Relaxed point defects in Zr6O11 (Pmm2)

Each is one defect in a periodic cell, named by the atoms that it adds and removes. Nearby atoms may have rearranged, and its site needn't be the most stable one. Unless it was free, the lattice is the bulk crystal's, which may come from another functional.

Zr in place of one O atom (O87Zr49, charge +5, atomic moments summing to 0.6 μB), loosely relaxed in r2SCAN:
136
Lattice="7.174 -7.2078 0 -7.174 -7.2078 0 0 0 -15.6119" pbc="T T T"
Zr -3.641 -10.741 -15.552
Zr -0.009 -10.738 -15.602
Zr 3.535 -7.289 -15.554
Zr -0.011 -0.087 -15.59
O -0.185 -12.617 -14.706
O -3.83 -5.413 -14.592
O 3.526 -9.142 -14.511
O -3.657 -8.886 -14.511
O -0.049 -8.931 -14.533
O 0.132 -5.412 -14.541
O 3.602 -5.412 -14.53
O -0.051 -1.896 -14.53
O -1.822 -7.098 -14.133
O -1.823 -3.729 -14.131
O 1.503 -10.823 -13.854
O -1.856 -10.739 -13.947
O 5.323 -7.291 -13.945
O 1.881 -7.236 -13.921
O 1.877 -3.591 -13.921
O -5.685 -7.209 -13.843
Zr 5.377 -5.411 -13.215
Zr -1.807 -8.844 -13.094
Zr -1.808 -1.983 -13.096
Zr 1.756 -12.619 -12.962
Zr 1.875 -5.415 -13.015
Zr 1.762 -9.033 -12.934
Zr -1.721 -5.415 -12.938
Zr 1.765 -1.796 -12.932
O -3.546 -5.426 -11.977
O -3.476 -9.174 -11.873
O 3.699 -8.864 -11.867
O 0.054 -5.441 -11.894
O -0.231 -12.619 -11.806
O -0.16 -9.174 -11.846
O 3.735 -5.416 -11.847
O -0.162 -1.663 -11.838
Zr -0.104 -7.206 -10.413
Zr 3.296 -7.245 -10.371
Zr -3.543 -7.148 -10.438
Zr -3.549 -3.644 -10.434
Zr -0.097 -3.57 -10.405
Zr 3.297 -3.563 -10.373
Zr 0.322 -10.863 -10.313
Zr -6.85 -7.149 -10.309
O -1.813 -10.801 -9.595
O 5.36 -7.22 -9.589
O -3.249 -5.399 -9.434
O -0.205 -5.396 -9.391
O -3.691 -9.042 -9.265
O 3.475 -8.976 -9.263
O 3.474 -5.405 -9.283
O 0.175 -9.106 -9.242
O 0.18 -1.703 -9.242
O 0.035 -12.613 -9.032
O -1.742 -7.379 -8.986
O 1.73 -7.129 -8.988
O 1.733 -3.676 -8.99
O -1.745 -3.419 -8.993
O 1.919 -10.939 -8.923
O -5.252 -7.076 -8.92
Zr 5.266 -5.405 -8.262
Zr -1.761 -9.227 -8.058
Zr 5.409 -8.789 -8.045
Zr -1.786 -5.401 -7.889
Zr -5.311 -9.039 -7.833
Zr 1.851 -8.973 -7.835
Zr 1.87 -5.403 -7.721
Zr 1.665 -12.61 -7.545
O -1.357 -11.036 -6.915
O 5.816 -6.979 -6.91
O -3.698 -5.4 -6.767
O 0.051 -5.399 -6.784
O -3.369 -9.211 -6.709
O -0.097 -8.866 -6.712
O 3.799 -8.797 -6.709
O 3.666 -5.403 -6.673
O -0.092 -1.936 -6.713
O 1.893 -10.554 -6.406
O -5.278 -7.458 -6.404
O 1.762 -7.231 -6.36
O 1.766 -3.572 -6.361
O -1.843 -6.991 -6.339
O -1.845 -3.802 -6.344
O 0.492 -12.61 -5.757
Zr -1.694 -12.61 -5.342
Zr 0.109 -10.477 -5.326
Zr -0.086 -7.143 -5.305
Zr -0.086 -3.662 -5.307
Zr 0.111 -0.327 -5.325
Zr -3.532 -7.167 -5.24
Zr -3.535 -3.639 -5.239
Zr 3.426 -7.314 -5.139
Zr 3.427 -3.489 -5.139
O -3.606 -5.404 -4.151
O 3.519 -9.107 -4.095
O -3.658 -8.905 -4.094
O 0.064 -8.835 -4.088
O 0.014 -5.402 -4.149
O 3.646 -5.402 -4.073
O 0.061 -1.97 -4.088
O -1.662 -10.83 -3.877
O 5.512 -7.182 -3.875
O 1.598 -10.887 -3.711
O -1.813 -7.205 -3.737
O -5.582 -7.126 -3.707
O -1.815 -3.603 -3.737
O 1.901 -7.199 -3.639
O 1.9 -3.605 -3.641
Zr -1.782 -9.019 -2.66
Zr -1.724 -5.404 -2.662
Zr 1.81 -5.401 -2.651
Zr -1.782 -1.789 -2.661
Zr 1.784 -9.052 -2.579
Zr -5.393 -8.962 -2.578
Zr -5.305 -5.403 -2.58
Zr 5.221 -5.404 -2.413
O -0.013 -12.6 -1.854
O -3.514 -5.41 -1.558
O -0.047 -9.138 -1.546
O -3.548 -8.974 -1.537
O 3.63 -9.043 -1.536
O 0.057 -5.408 -1.542
O -0.049 -1.677 -1.542
O 3.414 -5.406 -1.41
O -1.738 -7.201 -1.129
O -1.74 -3.617 -1.129
O -1.862 -10.879 -1.025
O 1.804 -10.84 -1.007
O 1.766 -7.381 -1.004
O -5.377 -7.179 -1.003
O 5.317 -7.136 -1.025
O 1.765 -3.436 -1.006
Zr -3.524 -7.164 -0.066
Zr -3.525 -3.659 -0.061
Zr 0 -7.173 -0.017
Zr -0.001 -3.651 -0.017

Zr in place of one O atom (O87Zr49, charge -1, atomic moments summing to 1.8 μB), loosely relaxed in r2SCAN:
136
Lattice="7.174 -7.2078 0 -7.174 -7.2078 0 0 0 -15.6119" pbc="T T T"
Zr 0.001 -10.963 -15.595
Zr 0.001 -7.298 -15.588
Zr -3.582 -7.319 -15.486
Zr 3.583 -7.318 -15.482
Zr 0 -3.664 -15.548
O -0.012 -1.765 -14.672
O 0.001 -9.095 -14.568
O 0.002 -5.521 -14.571
O -3.551 -5.435 -14.607
O 3.547 -5.431 -14.604
O -0.001 -12.768 -14.502
O -3.556 -9.157 -14.537
O 3.557 -9.158 -14.537
O -1.747 -10.863 -14.241
O 1.748 -10.864 -14.24
O -1.712 -3.728 -14.136
O 1.707 -3.722 -14.134
O -1.828 -7.303 -13.94
O 1.831 -7.303 -13.934
O -5.162 -7.301 -13.829
O 5.151 -7.296 -13.813
Zr -1.764 -9.189 -13.029
Zr 1.765 -9.19 -13.024
Zr -1.803 -5.481 -13.008
Zr 1.801 -5.477 -13.01
Zr -5.212 -5.291 -13.029
Zr 5.212 -5.285 -13.024
Zr -1.999 -2.089 -12.967
Zr 2 -2.086 -12.962
Zr -0.003 -0.147 -13.008
O -0.001 -2.307 -12.141
O -0.001 -5.332 -11.977
O -0.003 -8.792 -11.936
O -3.57 -5.768 -11.92
O 3.568 -5.749 -11.909
O -3.465 -8.746 -11.827
O 3.47 -8.742 -11.825
Zr -3.555 -10.723 -10.475
Zr 3.556 -10.71 -10.466
Zr -0.001 -7.127 -10.46
Zr 0 -3.562 -10.459
Zr 0 -10.672 -10.431
Zr -3.365 -7.152 -10.363
Zr 3.355 -7.149 -10.364
Zr 0.002 -14.301 -10.134
O 0.009 -12.462 -9.371
O -0.007 -8.894 -9.357
O -0.004 -5.377 -9.361
O -3.579 -5.293 -9.37
O 3.571 -5.297 -9.362
O -0.001 -1.768 -9.385
O -3.587 -8.996 -9.314
O 3.589 -8.985 -9.309
O -1.762 -10.739 -8.906
O 1.764 -10.731 -8.904
O -5.362 -7.133 -8.936
O 5.368 -7.129 -8.935
O -1.741 -3.536 -8.919
O 1.734 -3.54 -8.918
O -1.854 -7.15 -8.84
O 1.843 -7.151 -8.842
Zr 1.827 -12.519 -7.852
Zr -5.361 -8.962 -7.862
Zr 5.363 -8.958 -7.859
Zr -1.781 -5.3 -7.861
Zr 1.781 -5.301 -7.858
Zr -1.828 -12.52 -7.849
Zr -1.799 -8.977 -7.82
Zr 1.798 -8.974 -7.815
O -0.001 -12.571 -6.816
O 0 -8.992 -6.766
O -0.002 -5.359 -6.773
O -3.563 -5.345 -6.783
O 3.564 -5.347 -6.78
O 0.002 -1.712 -6.826
O -3.591 -8.973 -6.749
O 3.589 -8.972 -6.748
O -1.804 -10.78 -6.302
O 1.803 -10.782 -6.302
O -5.363 -7.146 -6.299
O 5.363 -7.149 -6.297
O -1.785 -3.541 -6.311
O 1.786 -3.545 -6.31
O -1.786 -7.19 -6.239
O 1.786 -7.188 -6.238
Zr 0.001 -14.389 -5.261
Zr 0 -10.783 -5.253
Zr 0 -3.581 -5.253
Zr -3.595 -10.781 -5.232
Zr 3.595 -10.781 -5.233
Zr -3.59 -7.186 -5.234
Zr -0.002 -7.188 -5.207
Zr 3.59 -7.186 -5.231
O 0.001 -1.79 -4.253
O 0 -12.573 -4.214
O -3.599 -8.975 -4.167
O 0.001 -8.993 -4.178
O 3.601 -8.976 -4.165
O -3.608 -5.386 -4.205
O 0.001 -5.37 -4.177
O 3.609 -5.385 -4.203
O -1.807 -10.775 -3.71
O 1.808 -10.775 -3.71
O -5.403 -7.186 -3.67
O 5.403 -7.186 -3.666
O -1.809 -3.59 -3.7
O 1.81 -3.59 -3.699
O -1.787 -7.183 -3.616
O 1.79 -7.184 -3.614
Zr -1.815 -12.569 -2.661
Zr 1.817 -12.569 -2.663
Zr -5.351 -8.999 -2.644
Zr -1.786 -8.998 -2.605
Zr 1.789 -8.998 -2.604
Zr 5.353 -9 -2.643
Zr -1.769 -5.37 -2.614
Zr 1.771 -5.37 -2.613
O 0.001 -1.693 -1.693
O 0.002 -12.636 -1.605
O 0.001 -8.953 -1.579
O 0.001 -5.44 -1.559
O -3.567 -5.319 -1.625
O 3.569 -5.319 -1.623
O -3.577 -9.047 -1.55
O 3.58 -9.046 -1.549
O -1.764 -10.83 -1.139
O 1.766 -10.83 -1.139
O -1.75 -3.569 -1.102
O 1.751 -3.569 -1.101
O -5.291 -7.188 -1.037
O -1.822 -7.221 -0.971
O 1.824 -7.221 -0.967
O 5.295 -7.186 -1.03
Zr 0.004 -0.037 -0.222
Zr -3.587 -3.68 -0.103
Zr 3.589 -3.679 -0.104

Zr in place of one O atom (O87Zr49, charge -3, atomic moments summing to 0.6 μB), loosely relaxed in r2SCAN:
136
Lattice="7.174 -7.2078 0 -7.174 -7.2078 0 0 0 -15.6119" pbc="T T T"
Zr 0.002 -7.312 -15.568
Zr -0.003 -11.004 -15.54
Zr 0.002 -3.684 -15.53
Zr -3.582 -7.323 -15.441
Zr 3.587 -7.311 -15.431
O -0.02 -1.776 -14.715
O 0.005 -9.124 -14.572
O 0.006 -5.539 -14.562
O -3.54 -5.437 -14.597
O 3.53 -5.431 -14.585
O 0.01 -12.786 -14.46
O -3.569 -9.162 -14.526
O 3.575 -9.161 -14.53
O -1.788 -10.889 -14.323
O 1.798 -10.886 -14.336
O -1.692 -3.736 -14.135
O 1.686 -3.722 -14.134
O -1.828 -7.316 -13.937
O 1.837 -7.322 -13.929
O -5.186 -7.295 -13.822
O 5.176 -7.286 -13.801
Zr 1.936 -12.448 -12.996
Zr -1.728 -9.253 -12.985
Zr 1.733 -9.258 -13.002
Zr -1.823 -5.494 -12.996
Zr 1.825 -5.484 -12.997
Zr -0.003 -0.204 -13.048
Zr -1.913 -12.427 -12.941
Zr -2.068 -2.129 -12.933
Zr 2.067 -2.129 -12.917
O -0.007 -2.281 -12.132
O 0.022 -8.617 -11.97
O -0.002 -5.265 -11.979
O -3.595 -5.811 -11.916
O 3.581 -5.809 -11.91
O -3.46 -8.691 -11.828
O 3.457 -8.722 -11.791
Zr -3.463 -10.744 -10.535
Zr -0.073 -10.703 -10.525
Zr 3.516 -10.713 -10.482
Zr 0.02 -3.576 -10.488
Zr -3.356 -7.162 -10.358
Zr -0.006 -7.155 -10.442
Zr 3.341 -7.138 -10.35
Zr -0.007 -14.276 -10.164
O -3.552 -5.283 -9.361
O -0.005 -1.74 -9.416
O 0.027 -12.467 -9.337
O -3.591 -9.014 -9.302
O 3.596 -8.994 -9.302
O -0.013 -8.911 -9.326
O -0.007 -5.384 -9.338
O 3.533 -5.289 -9.33
O -1.773 -10.753 -8.928
O 1.777 -10.74 -8.941
O -5.351 -7.124 -8.945
O 5.358 -7.119 -8.938
O -1.71 -3.527 -8.917
O 1.685 -3.534 -8.908
O -1.859 -7.154 -8.818
O 1.839 -7.163 -8.816
Zr -1.832 -12.522 -7.862
Zr 1.821 -12.515 -7.869
Zr -5.356 -8.96 -7.891
Zr 5.364 -8.954 -7.876
Zr -1.774 -5.289 -7.871
Zr 1.776 -5.293 -7.866
Zr -1.797 -8.991 -7.84
Zr 1.781 -9 -7.835
O -0.005 -12.565 -6.807
O -0.004 -9.004 -6.754
O 3.587 -8.973 -6.751
O -0.005 -5.363 -6.756
O 3.561 -5.355 -6.77
O -3.559 -5.346 -6.785
O 0.005 -1.705 -6.841
O -3.596 -8.972 -6.748
O -1.81 -10.781 -6.318
O 1.803 -10.785 -6.322
O -5.363 -7.136 -6.3
O 5.363 -7.149 -6.295
O -1.782 -3.538 -6.311
O 1.786 -3.548 -6.309
O -1.783 -7.201 -6.225
O 1.779 -7.197 -6.222
Zr 0.002 -14.39 -5.267
Zr -0.003 -10.782 -5.264
Zr 0.001 -3.584 -5.255
Zr -3.597 -10.779 -5.237
Zr 3.596 -10.778 -5.244
Zr -3.591 -7.183 -5.241
Zr -0.003 -7.183 -5.199
Zr 3.586 -7.183 -5.236
O 0.001 -1.79 -4.272
O 0 -12.57 -4.213
O -3.598 -8.973 -4.168
O 0 -8.995 -4.179
O 3.601 -8.975 -4.169
O -3.607 -5.382 -4.211
O 0.002 -5.365 -4.166
O 3.607 -5.383 -4.202
O -1.807 -10.772 -3.731
O 1.808 -10.771 -3.737
O -5.402 -7.184 -3.671
O 5.403 -7.183 -3.667
O -1.811 -3.589 -3.704
O 1.813 -3.588 -3.701
O -1.788 -7.177 -3.606
O 1.791 -7.178 -3.603
Zr -1.811 -12.562 -2.66
Zr 1.812 -12.56 -2.665
Zr -5.34 -8.997 -2.635
Zr -1.784 -9 -2.598
Zr 1.787 -9.002 -2.598
Zr 5.345 -8.999 -2.636
Zr -1.768 -5.364 -2.601
Zr 1.774 -5.364 -2.597
O 0.003 -1.662 -1.729
O 0.001 -12.645 -1.605
O 0.001 -8.897 -1.593
O 0.002 -5.436 -1.553
O -3.573 -5.29 -1.635
O 3.578 -5.293 -1.626
O -3.57 -9.054 -1.547
O 3.575 -9.056 -1.55
O -1.743 -10.816 -1.175
O 1.745 -10.817 -1.18
O -1.74 -3.56 -1.11
O 1.746 -3.559 -1.106
O -5.276 -7.183 -1.038
O -1.834 -7.204 -0.96
O 1.839 -7.204 -0.955
O 5.282 -7.183 -1.03
Zr 0.004 -0.038 -0.231
Zr -3.607 -3.68 -0.103
Zr 3.613 -3.683 -0.088

Zr in place of one O atom (O87Zr49, charge -5, atomic moments summing to 0.6 μB), loosely relaxed in r2SCAN:
136
Lattice="7.174 -7.2078 0 -7.174 -7.2078 0 0 0 -15.6119" pbc="T T T"
Zr 0.006 -7.297 -15.567
Zr 0.01 -10.967 -15.519
Zr 0 -3.679 -15.525
Zr -3.575 -7.286 -15.418
Zr 3.577 -7.291 -15.414
O -0.03 -1.769 -14.701
O -3.584 -9.15 -14.551
O -0.014 -9.09 -14.588
O 3.619 -9.145 -14.556
O 0.011 -5.537 -14.571
O -3.543 -5.402 -14.588
O 3.525 -5.405 -14.59
O 0.019 -12.753 -14.471
O -1.786 -10.882 -14.355
O 1.796 -10.839 -14.335
O -1.671 -3.732 -14.145
O 1.669 -3.702 -14.15
O -1.868 -7.289 -13.942
O 1.867 -7.299 -13.939
O -5.162 -7.28 -13.834
O 5.174 -7.249 -13.823
Zr 1.905 -12.411 -12.966
Zr -1.761 -9.245 -13.016
Zr -1.818 -5.465 -12.974
Zr 1.848 -5.448 -12.991
Zr -2.009 -2.094 -12.956
Zr 0.007 -0.153 -13.034
Zr -1.902 -12.404 -12.931
Zr 1.723 -9.219 -12.944
Zr 2.046 -2.105 -12.923
O 0.011 -2.295 -12.132
O -0.054 -8.565 -12.037
O 0.014 -5.236 -11.984
O -3.588 -5.769 -11.896
O 3.593 -5.787 -11.873
O -3.469 -8.676 -11.839
O 3.527 -8.691 -11.84
Zr -3.418 -10.79 -10.585
Zr 0.019 -10.765 -10.58
Zr 3.39 -10.746 -10.594
Zr 0.007 -3.595 -10.472
Zr 0.009 -7.218 -10.443
Zr 3.3 -7.193 -10.358
Zr -3.35 -7.156 -10.348
Zr 0.001 -14.251 -10.158
O 0.003 -1.721 -9.431
O 0.014 -12.475 -9.252
O -3.607 -9.034 -9.323
O -0.042 -8.952 -9.298
O 3.616 -9.023 -9.294
O -0.008 -5.428 -9.349
O -3.53 -5.279 -9.319
O 3.501 -5.316 -9.327
O -1.811 -10.773 -8.921
O 1.782 -10.766 -8.918
O -5.336 -7.129 -8.943
O 5.353 -7.124 -8.943
O 1.624 -3.554 -8.873
O -1.619 -3.54 -8.881
O -1.877 -7.181 -8.8
O 1.814 -7.192 -8.819
Zr -1.825 -12.531 -7.883
Zr 1.827 -12.536 -7.87
Zr -5.359 -8.975 -7.914
Zr -1.791 -9.022 -7.855
Zr 1.782 -9.028 -7.86
Zr 5.357 -8.967 -7.906
Zr -1.783 -5.301 -7.892
Zr 1.775 -5.315 -7.874
O -0.009 -12.581 -6.762
O -3.604 -8.983 -6.752
O -3.553 -5.365 -6.753
O -0.012 -5.374 -6.754
O 3.564 -5.361 -6.762
O 0.007 -1.72 -6.84
O 0.005 -9.017 -6.744
O 3.581 -8.981 -6.749
O -1.807 -10.784 -6.313
O 1.805 -10.803 -6.313
O 5.363 -7.167 -6.294
O -5.367 -7.145 -6.295
O 1.787 -3.566 -6.299
O -1.792 -3.543 -6.302
O -1.783 -7.225 -6.212
O 1.781 -7.19 -6.221
Zr -0.002 -14.39 -5.268
Zr -0.002 -10.791 -5.264
Zr -0.003 -3.586 -5.271
Zr -3.598 -10.785 -5.244
Zr 3.596 -10.785 -5.243
Zr -3.591 -7.185 -5.247
Zr -0.002 -7.186 -5.206
Zr 3.587 -7.186 -5.247
O -0.002 -1.798 -4.267
O 0.002 -12.576 -4.189
O -3.596 -8.975 -4.172
O 0.001 -8.998 -4.179
O 3.6 -8.975 -4.173
O -3.612 -5.389 -4.194
O 0.002 -5.363 -4.17
O 3.61 -5.388 -4.198
O -1.805 -10.777 -3.731
O 1.808 -10.776 -3.729
O -5.405 -7.189 -3.665
O 5.408 -7.185 -3.663
O -1.816 -3.591 -3.698
O 1.818 -3.588 -3.697
O -1.784 -7.176 -3.602
O 1.789 -7.177 -3.607
Zr -1.806 -12.563 -2.65
Zr 1.815 -12.565 -2.65
Zr -5.342 -9 -2.631
Zr -1.78 -9 -2.598
Zr 1.787 -9 -2.601
Zr 5.348 -9 -2.632
Zr -1.773 -5.366 -2.594
Zr 1.776 -5.365 -2.597
O 0.003 -1.665 -1.714
O 0.003 -12.644 -1.589
O -3.57 -9.053 -1.562
O 3.574 -9.052 -1.566
O 0.006 -8.891 -1.605
O 0.002 -5.436 -1.563
O -3.572 -5.302 -1.621
O 3.578 -5.295 -1.626
O -1.742 -10.811 -1.187
O 1.753 -10.818 -1.183
O -1.744 -3.558 -1.113
O 1.747 -3.56 -1.112
O -5.284 -7.182 -1.031
O -1.829 -7.205 -0.963
O 1.837 -7.2 -0.966
O 5.287 -7.179 -1.029
Zr 0.001 -0.03 -0.201
Zr -3.613 -3.658 -0.087
Zr 3.62 -3.667 -0.094

O in place of one Zr atom (O89Zr47, charge +2), relaxed in r2SCAN:
136
Lattice="7.174 -7.2078 0 -7.174 -7.2078 0 0 0 -15.6119" pbc="T T T"
Zr -3.543 -7.206 -15.581
O 0.018 -12.562 -14.583
O -3.66 -9.045 -14.565
O -0.097 -8.928 -14.564
O 3.688 -8.941 -14.551
O -0.095 -5.479 -14.565
O 3.684 -5.467 -14.557
O -3.668 -5.368 -14.568
O 0.004 -1.848 -14.576
O 1.812 -7.205 -14.206
O 1.773 -10.71 -14.066
O 5.561 -7.199 -14.132
O 1.771 -3.697 -14.071
O -1.822 -10.8 -13.927
O -5.475 -7.208 -13.876
O -1.834 -3.611 -13.919
O -2.065 -7.203 -13.783
Zr 1.76 -12.526 -13.19
Zr 1.76 -1.887 -13.186
Zr 1.797 -8.885 -13.094
Zr 1.795 -5.524 -13.098
Zr 5.401 -8.978 -13.001
Zr 5.391 -5.422 -12.993
Zr -1.812 -9.015 -12.942
Zr -1.809 -5.393 -12.937
O 0.156 -12.119 -11.973
O 3.409 -9.572 -11.993
O 3.419 -4.828 -12.016
O 0.158 -2.297 -11.972
O 0.095 -8.911 -11.942
O 0.097 -5.499 -11.943
O -3.834 -8.986 -11.823
O -3.832 -5.423 -11.825
O 4.992 -7.209 -11.74
Zr 0.043 -7.213 -10.403
Zr -3.455 -10.769 -10.325
Zr 3.602 -7.222 -10.294
Zr -3.449 -3.659 -10.326
Zr -0.17 -10.929 -10.229
Zr -3.379 -7.212 -10.236
Zr -0.162 -3.499 -10.228
O 3.55 -9.036 -9.396
O 3.503 -5.397 -9.422
O 0.002 -9.067 -9.347
O -3.437 -8.982 -9.273
O -3.455 -5.442 -9.27
O 0.031 -5.362 -9.35
O -0.037 -12.577 -9.145
O 1.844 -10.877 -9.123
O 1.844 -3.53 -9.126
O -0.051 -1.844 -9.149
O -5.205 -7.216 -8.954
O -1.855 -10.859 -8.94
O -1.7 -7.206 -8.93
O 1.76 -7.228 -8.947
O -1.844 -3.585 -8.938
O 5.147 -7.204 -8.791
Zr 1.822 -9.064 -7.882
Zr -5.431 -5.475 -7.905
Zr 1.822 -5.375 -7.882
Zr 1.736 -1.744 -7.906
Zr -1.695 -12.7 -7.78
Zr -1.783 -9.013 -7.759
Zr -1.786 -5.41 -7.758
Zr -1.708 -1.721 -7.79
O -3.587 -9.057 -6.755
O 3.6 -9.061 -6.794
O 0.047 -8.956 -6.782
O 0.033 -5.464 -6.783
O 3.612 -5.349 -6.809
O 0.042 -12.679 -6.652
O -3.58 -5.375 -6.749
O 0.04 -1.747 -6.657
O 1.786 -10.805 -6.379
O 1.781 -3.631 -6.382
O -1.726 -10.782 -6.307
O -5.343 -7.211 -6.306
O -1.793 -7.222 -6.305
O 1.85 -7.193 -6.35
O 5.408 -7.214 -6.265
O -1.735 -3.632 -6.305
Zr -3.578 -10.802 -5.286
Zr 0.066 -7.21 -5.264
Zr 3.593 -7.215 -5.259
Zr -3.576 -3.622 -5.276
Zr 0.048 -10.823 -5.227
Zr -7.125 -7.214 -5.18
Zr -3.58 -7.213 -5.231
Zr 0.044 -3.601 -5.233
O -3.553 -8.998 -4.174
O 0.05 -9.024 -4.194
O 3.614 -9.005 -4.2
O -3.557 -5.428 -4.171
O 0.05 -5.397 -4.196
O 3.614 -5.418 -4.208
O 0.031 -12.589 -4.122
O 0.027 -1.837 -4.123
O -1.785 -10.807 -3.67
O 1.856 -10.826 -3.701
O 1.812 -7.212 -3.728
O 5.439 -7.212 -3.68
O -1.79 -3.617 -3.667
O 1.858 -3.595 -3.706
O -5.384 -7.213 -3.635
O -1.736 -7.21 -3.644
Zr -1.741 -12.617 -2.658
Zr 1.84 -9.016 -2.68
Zr 1.842 -5.407 -2.685
Zr -1.74 -1.808 -2.652
Zr -5.35 -9.027 -2.607
Zr -1.786 -9.019 -2.644
Zr -5.352 -5.4 -2.602
Zr -1.785 -5.405 -2.642
O -3.556 -9.026 -1.557
O 0.04 -8.976 -1.589
O 3.626 -9.041 -1.577
O -3.554 -5.379 -1.556
O 0.041 -5.431 -1.59
O 3.629 -5.371 -1.582
O 0.026 -12.625 -1.548
O 0.033 -1.787 -1.547
O 1.808 -10.792 -1.05
O 1.872 -7.203 -1.147
O 5.408 -7.209 -1.123
O 1.811 -3.618 -1.054
O -1.757 -10.791 -1.014
O -5.333 -7.198 -0.965
O -1.783 -7.202 -0.972
O -1.757 -3.612 -1.01
Zr 0.092 -7.204 -0.136
Zr 3.665 -7.206 -0.084
Zr 3.619 -10.772 -0.018
Zr 0.022 -10.749 -0.006
Zr 7.153 -7.203 -0.034
Zr 0.025 -3.66 -0.009
Zr 3.621 -3.639 -0.022

O in place of one Zr atom (O89Zr47, charge +4), loosely relaxed in r2SCAN:
136
Lattice="7.174 -7.2078 0 -7.174 -7.2078 0 0 0 -15.6119" pbc="T T T"
Zr -3.544 -10.794 -15.589
Zr 0.03 -0.065 -15.577
O -0.043 -1.908 -14.667
O -0.085 -12.584 -14.569
O 3.686 -9.056 -14.568
O 0.282 -5.434 -14.618
O -0.053 -8.951 -14.539
O -3.621 -8.895 -14.542
O -3.766 -5.45 -14.48
O 3.712 -5.436 -14.527
O 1.676 -10.778 -14.1
O -1.786 -7.086 -14.052
O 1.956 -3.651 -14.078
O 1.929 -7.261 -14.013
O -1.807 -3.786 -14.027
O 5.426 -7.269 -13.907
O -1.94 -10.729 -13.802
O -5.743 -7.249 -13.683
Zr -1.757 -12.597 -13.119
Zr 1.663 -12.574 -13.141
Zr 1.734 -8.987 -13.069
Zr -1.788 -8.816 -13.071
Zr -1.814 -1.951 -13.067
Zr 1.819 -1.959 -13.066
Zr 1.801 -5.441 -13.031
Zr -2.086 -5.428 -12.861
O 0.053 -2.384 -12.193
O 3.344 -9.85 -12.078
O -0.06 -5.501 -12.013
O -0.011 -12.052 -11.918
O -0.018 -8.973 -11.884
O -3.629 -8.972 -11.827
O -3.949 -5.682 -11.786
O 3.876 -5.352 -11.725
O 5.184 -7.95 -11.271
Zr -0.091 -3.764 -10.629
Zr 0.005 -7.209 -10.394
O -1.607 -1.876 -10.368
Zr -3.31 -3.509 -10.276
Zr 3.241 -3.486 -10.346
Zr -3.383 -7.157 -10.198
Zr 3.452 -6.969 -10.198
Zr -0.036 -10.99 -10.104
O 1.461 -2.982 -9.396
O -0.036 -9.068 -9.286
O 3.396 -8.951 -9.333
O 0.085 -5.397 -9.321
O 3.047 -5.16 -9.285
O -3.43 -9.015 -9.235
O -3.428 -5.33 -9.232
O -1.847 -10.942 -9.129
O 1.823 -10.877 -9.141
O 0.028 -12.633 -9.032
O -5.167 -7.182 -8.979
O -1.724 -7.182 -8.917
O 1.734 -7.238 -8.905
O -1.649 -3.524 -8.895
O 4.972 -6.975 -8.793
Zr 5.29 -8.818 -7.941
Zr -5.342 -5.475 -7.857
Zr 1.822 -9.071 -7.849
Zr -1.74 -9.016 -7.775
Zr -5.261 -8.888 -7.817
Zr -1.763 -5.313 -7.792
Zr -1.63 -12.588 -7.67
Zr 1.754 -5.515 -7.671
O -0.006 -1.576 -7.241
O 3.611 -8.948 -6.769
O -3.531 -9.078 -6.704
O 0.057 -9.016 -6.722
O -3.513 -5.412 -6.701
O -0.038 -5.444 -6.677
O 3.604 -5.368 -6.727
O 0.126 -12.612 -6.585
O 1.87 -10.788 -6.383
O 1.758 -3.582 -6.442
O -1.71 -10.819 -6.333
O -1.767 -7.3 -6.309
O -5.299 -7.225 -6.296
O 1.818 -7.168 -6.302
O 5.44 -7.147 -6.252
O -1.737 -3.551 -6.314
Zr 3.591 -3.619 -5.273
Zr 0.101 -10.828 -5.185
Zr 0.004 -7.265 -5.21
Zr -7.105 -7.16 -5.203
Zr -3.521 -7.212 -5.181
Zr 3.636 -7.207 -5.211
Zr 0.017 -3.696 -5.22
Zr -3.527 -3.627 -5.248
O 0.102 -1.823 -4.359
O -3.536 -9.042 -4.157
O 3.667 -9.028 -4.178
O 0.076 -12.621 -4.086
O 0.067 -9.025 -4.136
O 0.057 -5.451 -4.15
O -3.5 -5.401 -4.134
O 3.656 -5.412 -4.15
O -1.721 -10.826 -3.659
O 1.86 -10.828 -3.711
O -1.74 -7.234 -3.681
O 1.885 -7.229 -3.672
O -1.685 -3.615 -3.679
O 1.853 -3.643 -3.747
O -5.307 -7.208 -3.62
O 5.462 -7.213 -3.647
Zr -5.298 -9.063 -2.682
Zr -1.727 -12.623 -2.609
Zr -1.724 -9.042 -2.614
Zr 1.899 -9.03 -2.643
Zr -5.332 -5.406 -2.585
Zr -1.71 -5.42 -2.647
Zr 1.907 -5.43 -2.642
Zr -1.73 -1.814 -2.649
O 0.079 -1.751 -1.665
O 0.107 -9.052 -1.556
O 3.686 -9.032 -1.558
O -3.544 -8.921 -1.56
O 0.095 -5.418 -1.581
O 0.044 -12.512 -1.535
O -3.484 -5.432 -1.525
O 3.658 -5.376 -1.52
O 1.908 -10.828 -1.082
O -1.671 -7.219 -1.076
O 1.897 -7.232 -1.055
O -1.71 -3.632 -1.055
O 1.876 -3.565 -1.097
O -1.761 -10.716 -0.963
O 5.445 -7.187 -1.009
O -5.348 -7.103 -0.897
Zr 0.116 -10.771 -0.084
Zr -3.46 -7.186 -0.101
Zr 0.114 -7.182 -0.052
Zr 0.093 -3.692 -0.068
Zr 3.671 -7.233 -0.002
Zr -3.482 -3.641 -0.021
